Relaxed point defects in Ca3Se2As2CdZn (R3m)

Each is one defect in a periodic cell, named by the atoms that it adds and removes. Nearby atoms may have rearranged, and its site needn't be the most stable one. Unless it was free, the lattice is the bulk crystal's, which may come from another functional.

One Se vacancy (As14Ca21Cd7Se13Zn7), relaxed in r2SCAN:
62
Lattice="10.6208 -3.6792 0 -19.1174 -3.6792 0 10.6208 -8.5847 -13.957" pbc="T T T"
Ca -4.249 -12.264 -13.948
Ca 4.249 -12.264 -13.949
Ca 16.993 -12.263 -13.949
Ca 10.621 -8.585 -13.949
Se -6.373 -11.037 -12.233
Se -2.118 -11.034 -12.247
Se 2.118 -11.033 -12.246
Se 6.379 -11.04 -12.239
Se 10.619 -11.045 -12.247
Se 14.863 -11.041 -12.24
Se 19.117 -11.03 -12.24
Ca -8.499 -9.81 -10.553
Ca -4.247 -9.81 -10.553
Ca 0 -9.812 -10.555
Ca 4.248 -9.812 -10.555
Ca 8.497 -9.81 -10.554
Ca 12.744 -9.813 -10.553
Ca 16.991 -9.811 -10.555
As -0.001 -12.263 -8.765
As -6.374 -8.583 -8.764
As -2.125 -8.584 -8.765
As 2.125 -8.585 -8.763
As 6.371 -8.585 -8.766
As 10.62 -8.584 -8.764
As 14.869 -8.585 -8.766
Zn -2.126 -11.037 -7.939
Zn 2.123 -11.039 -7.938
Zn -4.249 -7.358 -7.938
Zn -0.001 -7.36 -7.942
Zn 4.246 -7.358 -7.937
Zn 8.493 -7.358 -7.942
Zn 12.744 -7.357 -7.942
Cd -10.618 -8.594 -6.052
Cd -6.367 -8.591 -6.05
Cd -2.113 -8.58 -6.051
Cd 6.376 -8.58 -6.052
Cd 0.002 -4.907 -6.053
Cd 4.242 -4.901 -6.053
Cd 2.118 -8.586 -6.05
As -12.743 -7.359 -5.138
As -8.495 -7.364 -5.132
As -4.242 -7.357 -5.134
As 0.004 -7.351 -5.113
As 4.245 -7.356 -5.134
As 8.503 -7.364 -5.118
As 2.119 -3.682 -5.115
Ca -14.869 -6.132 -3.384
Ca -10.62 -6.131 -3.383
Ca -6.371 -6.132 -3.386
Ca -2.121 -6.13 -3.377
Ca 2.123 -6.131 -3.376
Ca 6.374 -6.133 -3.384
Ca 10.62 -6.135 -3.376
Se -16.996 -4.91 -1.673
Se -12.743 -4.901 -1.672
Se -8.496 -4.902 -1.673
Se -4.244 -4.907 -1.672
Se 4.245 -4.906 -1.672
Se 8.499 -4.909 -1.671
Ca -10.62 -3.671 -0.002
Ca -2.119 -3.682 -0.002
Ca 2.117 -3.683 -0.003
